Relaxed structures from a DFT study of SiClI adsorbed on Si-terminated HfSi(210) (axes b < c < a)

They can include metastable forms and reference structures, such as a clean host or a free molecule. Learned potentials proposed many of the starting structures, and made any amorphous part.

A slab (ClHf24ISi25), relaxed in rev-vdW-DF2 with the first 20 atoms held:
51
Lattice="11.48 0 0 -4.7718 9.3161 0 0 0 22.5" pbc="T T F"
Si 0.788 1.233 6
Si 4.815 4.577 6
Si -1.598 5.891 6
Si 2.429 9.235 6
Hf 9.566 1.217 6.156
Hf 3.223 2.393 6.156
Hf 7.18 5.875 6.156
Hf 0.837 7.051 6.156
Hf 6.514 2.595 6.669
Hf 0.172 3.771 6.669
Hf 4.129 7.253 6.669
Hf -2.214 8.428 6.669
Si 4.923 0.411 6.825
Si 8.95 3.754 6.825
Si 2.537 5.069 6.825
Si 6.564 8.412 6.825
Si 2.329 3.303 8.543
Si 7.395 4.618 8.543
Si -0.057 7.961 8.543
Si 5.009 9.276 8.543
Hf 0.738 1.112 8.754
Hf 4.691 4.61 8.761
Hf -1.651 5.773 8.75
Hf 2.307 9.281 8.76
Hf 4.033 1.348 9.244
Hf 9.173 2.487 9.243
Hf 1.633 5.991 9.206
Hf 6.793 7.135 9.242
Si 0.067 3.763 9.339
Si -2.314 8.424 9.346
Si 6.454 2.528 9.409
Si 4.07 7.171 9.396
Hf 2.24 3.364 11.174
Hf 7.365 4.554 11.195
Hf -0.161 8.014 11.176
Si 2.521 7.97 11.235
Hf 4.986 9.197 11.201
Si -0.147 2.105 11.324
Si -2.524 6.75 11.331
Si 4.951 3.344 11.379
Hf 1.584 0.101 11.625
Hf -0.805 4.756 11.611
Hf 6.746 1.22 11.779
Hf 4.345 5.934 11.775
Si 3.95 1.228 12.047
Si 9.047 2.588 12.026
Si 1.555 5.883 12.003
Si 6.701 7.196 12.032
Si 4.213 8.649 13.601
Cl 4.008 6.499 14.333
I 6.75 0.383 14.634

A slab (ClHf24ISi25), relaxed in rev-vdW-DF2 with the first 20 atoms held:
51
Lattice="11.48 0 0 -4.7718 9.3161 0 0 0 22.5" pbc="T T F"
Si 0.788 1.233 6
Si 4.815 4.577 6
Si -1.598 5.891 6
Si 2.429 9.235 6
Hf 9.566 1.217 6.156
Hf 3.223 2.393 6.156
Hf 7.18 5.875 6.156
Hf 0.837 7.051 6.156
Hf 6.514 2.595 6.669
Hf 0.172 3.771 6.669
Hf 4.129 7.253 6.669
Hf -2.214 8.428 6.669
Si 4.923 0.411 6.825
Si 8.95 3.754 6.825
Si 2.537 5.069 6.825
Si 6.564 8.412 6.825
Si 2.329 3.303 8.543
Si 7.395 4.618 8.543
Si -0.057 7.961 8.543
Si 5.009 9.276 8.543
Hf 0.739 1.112 8.755
Hf 4.692 4.611 8.765
Hf -1.651 5.774 8.751
Hf 2.307 9.282 8.76
Hf 4.035 1.346 9.246
Hf 9.174 2.487 9.241
Hf 1.633 5.991 9.202
Hf 6.793 7.136 9.245
Si 0.068 3.763 9.339
Si -2.314 8.424 9.347
Si 6.455 2.528 9.41
Si 4.071 7.171 9.394
Hf 2.244 3.361 11.176
Hf 7.364 4.554 11.195
Hf -0.159 8.009 11.173
Si 2.527 7.962 11.229
Hf 4.987 9.202 11.197
Si -0.142 2.107 11.323
Si -2.53 6.75 11.334
Si 4.955 3.335 11.382
Hf 1.584 0.1 11.627
Hf -0.802 4.761 11.611
Hf 6.755 1.21 11.791
Hf 4.35 5.921 11.763
Si 9.05 2.6 12.015
Si 1.559 5.883 12
Si 6.691 7.202 12.044
Si 3.96 1.216 12.055
Si 4.122 8.813 13.598
Cl 6.93 0.426 14.293
I 3.931 6.366 14.692

A slab (ClHf24ISi25), relaxed in rev-vdW-DF2 with the first 20 atoms held:
51
Lattice="11.48 0 0 -4.7718 9.3161 0 0 0 22.5" pbc="T T F"
Si 0.788 1.233 6
Si 4.815 4.577 6
Si -1.598 5.891 6
Si 2.429 9.235 6
Hf 9.566 1.217 6.156
Hf 3.223 2.393 6.156
Hf 7.18 5.875 6.156
Hf 0.837 7.051 6.156
Hf 6.514 2.595 6.669
Hf 0.172 3.771 6.669
Hf 4.129 7.253 6.669
Hf -2.214 8.428 6.669
Si 4.923 0.411 6.825
Si 8.95 3.754 6.825
Si 2.537 5.069 6.825
Si 6.564 8.412 6.825
Si 2.329 3.303 8.543
Si 7.395 4.618 8.543
Si -0.057 7.961 8.543
Si 5.009 9.276 8.543
Hf 0.74 1.105 8.752
Hf 4.685 4.617 8.761
Hf -1.649 5.767 8.756
Hf 2.3 9.263 8.756
Hf 4.034 1.346 9.22
Hf 9.184 2.482 9.246
Hf 1.645 6.005 9.236
Hf 6.79 7.138 9.243
Si 0.075 3.766 9.349
Si -2.309 8.415 9.34
Si 6.471 2.514 9.365
Si 4.069 7.188 9.391
Hf 2.257 3.342 11.24
Si 4.98 3.322 11.214
Hf 7.382 4.535 11.184
Hf -0.15 7.986 11.168
Hf 4.989 9.203 11.196
Si -0.141 2.083 11.33
Si -2.53 6.737 11.343
Si 2.565 8 11.369
Hf 1.577 0.077 11.609
Hf -0.794 4.747 11.629
Hf 4.369 5.89 11.75
Hf 6.716 1.284 11.759
Si 3.966 1.15 11.96
Si 1.559 5.894 12.021
Si 6.681 7.218 12.046
Si 9.071 2.544 12.056
Si 3.581 3.574 13.602
Cl 4.344 5.635 14.314
I 5.934 2.371 14.511

A slab (ClHf24ISi25), relaxed in rev-vdW-DF2 with the first 20 atoms held:
51
Lattice="11.48 0 0 -4.7718 9.3161 0 0 0 22.5" pbc="T T F"
Si 0.788 1.233 6
Si 4.815 4.577 6
Si -1.598 5.891 6
Si 2.429 9.235 6
Hf 9.566 1.217 6.156
Hf 3.223 2.393 6.156
Hf 7.18 5.875 6.156
Hf 0.837 7.051 6.156
Hf 6.514 2.595 6.669
Hf 0.172 3.771 6.669
Hf 4.129 7.253 6.669
Hf -2.214 8.428 6.669
Si 4.923 0.411 6.825
Si 8.95 3.754 6.825
Si 2.537 5.069 6.825
Si 6.564 8.412 6.825
Si 2.329 3.303 8.543
Si 7.395 4.618 8.543
Si -0.057 7.961 8.543
Si 5.009 9.276 8.543
Hf 2.304 9.268 8.749
Hf 0.747 1.102 8.754
Hf 4.683 4.613 8.757
Hf -1.645 5.761 8.765
Hf 9.185 2.487 9.242
Hf 1.64 6.01 9.231
Hf 6.795 7.143 9.246
Hf 4.023 1.338 9.261
Si 6.454 2.52 9.348
Si 0.083 3.759 9.354
Si 4.07 7.18 9.363
Si -2.308 8.414 9.387
Hf 2.239 3.361 11.208
Hf 7.387 4.517 11.186
Hf -0.126 7.948 11.174
Hf 5.003 9.18 11.183
Si -0.14 2.063 11.296
Si 4.981 3.303 11.31
Si 2.582 7.973 11.335
Si -2.53 6.725 11.354
Hf 6.801 1.244 11.613
Hf -0.784 4.747 11.638
Hf 4.36 5.881 11.638
Hf 1.597 0.073 11.767
Si 4.12 1.11 12.048
Si 6.651 7.171 12.05
Si 9.082 2.539 12.067
Si 1.606 5.876 12.053
Si 2.816 2.538 13.606
I 1.431 0.501 14.681
Cl 4.097 2.989 15.213

A slab (ClHf24ISi25), relaxed in rev-vdW-DF2 with the first 20 atoms held:
51
Lattice="11.48 0 0 -4.7718 9.3161 0 0 0 22.5" pbc="T T F"
Si 0.788 1.233 6
Si 4.815 4.577 6
Si -1.598 5.891 6
Si 2.429 9.235 6
Hf 9.566 1.217 6.156
Hf 3.223 2.393 6.156
Hf 7.18 5.875 6.156
Hf 0.837 7.051 6.156
Hf 6.514 2.595 6.669
Hf 0.172 3.771 6.669
Hf 4.129 7.253 6.669
Hf -2.214 8.428 6.669
Si 4.923 0.411 6.825
Si 8.95 3.754 6.825
Si 2.537 5.069 6.825
Si 6.564 8.412 6.825
Si 2.329 3.303 8.543
Si 7.395 4.618 8.543
Si -0.057 7.961 8.543
Si 5.009 9.276 8.543
Hf 0.743 1.101 8.749
Hf 4.687 4.629 8.737
Hf -1.652 5.763 8.758
Hf 2.299 9.269 8.754
Hf 4.029 1.336 9.22
Hf 9.191 2.478 9.241
Hf 1.645 6.004 9.233
Hf 6.794 7.138 9.243
Si 6.471 2.515 9.348
Si 0.077 3.766 9.344
Si -2.31 8.412 9.342
Si 4.069 7.191 9.381
Si 4.944 3.306 11.129
Hf 2.257 3.369 11.24
Hf 7.364 4.504 11.242
Hf -0.159 8.001 11.172
Hf 4.999 9.201 11.189
Si -0.112 2.077 11.313
Si 2.56 7.999 11.344
Si -2.538 6.725 11.353
Hf 1.595 0.072 11.614
Hf -0.797 4.737 11.627
Hf 6.732 1.288 11.717
Hf 4.356 5.899 11.73
Si 3.994 1.183 12.017
Si 9.124 2.509 12.039
Si 1.537 5.905 12.01
Si 6.677 7.221 12.043
Si 3.613 3.7 13.617
I 6.411 3.084 14.115
Cl 4.213 5.856 14.29
